Relaxed surfaces of Ta3C8Lu6 (P-31m)

Miller indices refer to the conventional cell with roughly a = 5.8 Å, c = 8.2 Å. A slab's termination, or an adsorbate's site, needn't be the most stable one. Unless it was free, the lattice is the bulk crystal's, which may come from another functional.

A (2-1-11) slab (32 C, 24 Lu and 12 Ta atoms, net moment 2 μB), relaxed in r2SCAN with the first 28 atoms held:
68
Lattice="9.9055 0 0 4.9528 8.7963 0 0 0 25.706" pbc="T T F"
Lu 3.236 1.288 10.782
Lu 6.669 1.288 10.782
C 6.601 8.405 11.174
C 9.906 8.406 11.17
C 13.21 8.405 11.174
Ta 4.953 6.937 11.676
Ta 8.255 6.937 11.676
Ta 11.556 6.937 11.676
C 3.304 5.469 12.178
C 6.601 5.469 12.178
C 9.906 5.468 12.182
Lu 8.189 3.79 12.57
Lu 11.622 3.79 12.57
Lu 4.953 3.754 12.678
C 3.302 2.074 13.028
C 6.604 2.074 13.028
Lu 4.953 0.395 13.379
Lu 1.716 0.358 13.486
Lu 8.189 0.358 13.486
C 4.953 7.477 13.875
C 8.257 7.476 13.879
C 11.554 7.476 13.879
Ta 6.604 6.008 14.38
Ta 9.906 6.008 14.38
Ta 13.207 6.008 14.38
C 4.953 4.538 14.886
C 8.257 4.54 14.882
C 11.554 4.54 14.882
Lu 4.958 1.452 7.43
Lu 1.659 1.935 8.019
Lu 8.244 1.939 8.02
C 3.297 0.347 8.387
C 6.61 0.345 8.393
C 9.905 0.446 8.529
C 4.953 2.801 9.207
Ta 6.582 7.832 9.203
Ta 9.906 7.776 9.227
Ta 13.229 7.832 9.203
C 4.953 6.424 9.492
C 8.253 6.429 9.515
C 11.558 6.428 9.515
Lu 3.268 4.744 9.868
Lu 6.638 4.742 9.866
Lu 9.905 4.666 9.864
C 11.569 2.999 10.049
C 8.242 3 10.054
C 4.952 3.112 10.454
Lu 9.905 1.411 10.733
Lu 9.906 2.739 15.324
Lu 3.267 2.779 15.284
Lu 6.639 2.779 15.284
C 1.701 1.12 16.014
C 8.205 1.12 16.014
Lu 4.953 8.233 16.181
Lu 8.219 8.171 16.23
Lu 11.592 8.172 16.23
C 6.619 6.5 16.56
C 9.906 6.492 16.561
C 13.192 6.5 16.56
Ta 4.953 5.102 16.839
Ta 8.265 5.082 16.847
Ta 11.547 5.082 16.847
C 9.906 3.665 17.541
C 3.317 3.702 17.585
C 6.588 3.702 17.585
Lu 1.677 2.188 18.048
Lu 8.228 2.188 18.048
Lu 4.953 2.359 18.291

A (2-1-12) slab (40 C, 30 Lu and 15 Ta atoms, net moment 4.1 μB), relaxed in r2SCAN:
85
Lattice="9.9055 0 0 0 10.0948 0 0 0 24.8893" pbc="T T F"
Lu 0 0.113 7.382
C 1.694 1.814 7.67
C 8.212 1.814 7.67
Lu 0 3.576 7.709
Lu 3.23 3.662 7.738
Lu 6.676 3.662 7.738
C 1.629 8.341 7.731
C 4.953 8.317 7.744
C 8.277 8.341 7.731
Lu 3.21 10.091 7.683
Lu 6.696 10.091 7.683
C 1.663 5.333 7.9
C 4.953 5.322 7.884
C 8.243 5.333 7.9
Ta 3.307 6.846 7.992
Ta 6.599 6.846 7.992
Ta 0 6.884 8
C 3.297 0.205 10.037
C 6.609 0.205 10.037
Lu 1.702 1.96 10.019
Lu 8.204 1.96 10.019
C 0 6.805 10.042
C 3.298 3.683 10.15
C 6.608 3.683 10.15
Ta 1.645 5.185 10.141
Ta 8.261 5.185 10.141
C 3.306 6.796 10.052
C 6.6 6.796 10.052
Lu 1.717 8.562 10.123
Lu 4.953 8.629 10.057
Lu 8.189 8.562 10.123
Lu 4.953 1.91 10.153
C 0 3.686 10.165
Ta 4.953 5.192 10.156
Lu 3.228 0.37 12.424
Lu 6.677 0.37 12.424
Ta 0 3.615 12.445
Ta 3.288 3.615 12.445
Ta 6.618 3.615 12.445
C 1.647 5.157 12.368
C 4.953 5.163 12.368
C 8.258 5.157 12.368
Lu 0 6.946 12.36
C 1.653 8.662 12.445
C 8.253 8.662 12.445
Lu 0 0.284 12.529
C 1.647 2.073 12.521
C 4.953 2.067 12.521
C 8.258 2.073 12.521
Lu 3.228 6.86 12.465
Lu 6.677 6.86 12.465
Ta 1.645 2.045 14.749
Ta 4.953 2.038 14.733
Ta 8.261 2.045 14.749
C 0 3.544 14.724
C 3.298 3.547 14.739
C 6.608 3.547 14.739
Lu 4.953 5.32 14.736
C 0 0.425 14.848
C 3.306 0.434 14.838
C 6.6 0.434 14.838
Lu 4.953 8.696 14.832
Lu 1.717 8.763 14.766
Lu 8.189 8.763 14.766
Lu 1.702 5.27 14.87
Lu 8.204 5.27 14.87
C 3.297 7.025 14.852
C 6.609 7.025 14.852
Ta 0 0.346 16.889
Ta 3.307 0.384 16.897
Ta 6.599 0.384 16.897
C 1.663 1.897 16.989
C 4.953 1.908 17.005
C 8.243 1.897 16.989
C 4.953 9.008 17.145
Lu 3.23 3.568 17.151
Lu 6.676 3.568 17.151
Lu 0 3.654 17.18
C 1.694 5.416 17.219
C 8.212 5.416 17.219
Lu 3.21 7.233 17.207
Lu 6.696 7.233 17.207
C 1.629 8.983 17.159
C 8.277 8.983 17.159
Lu 0 7.117 17.507
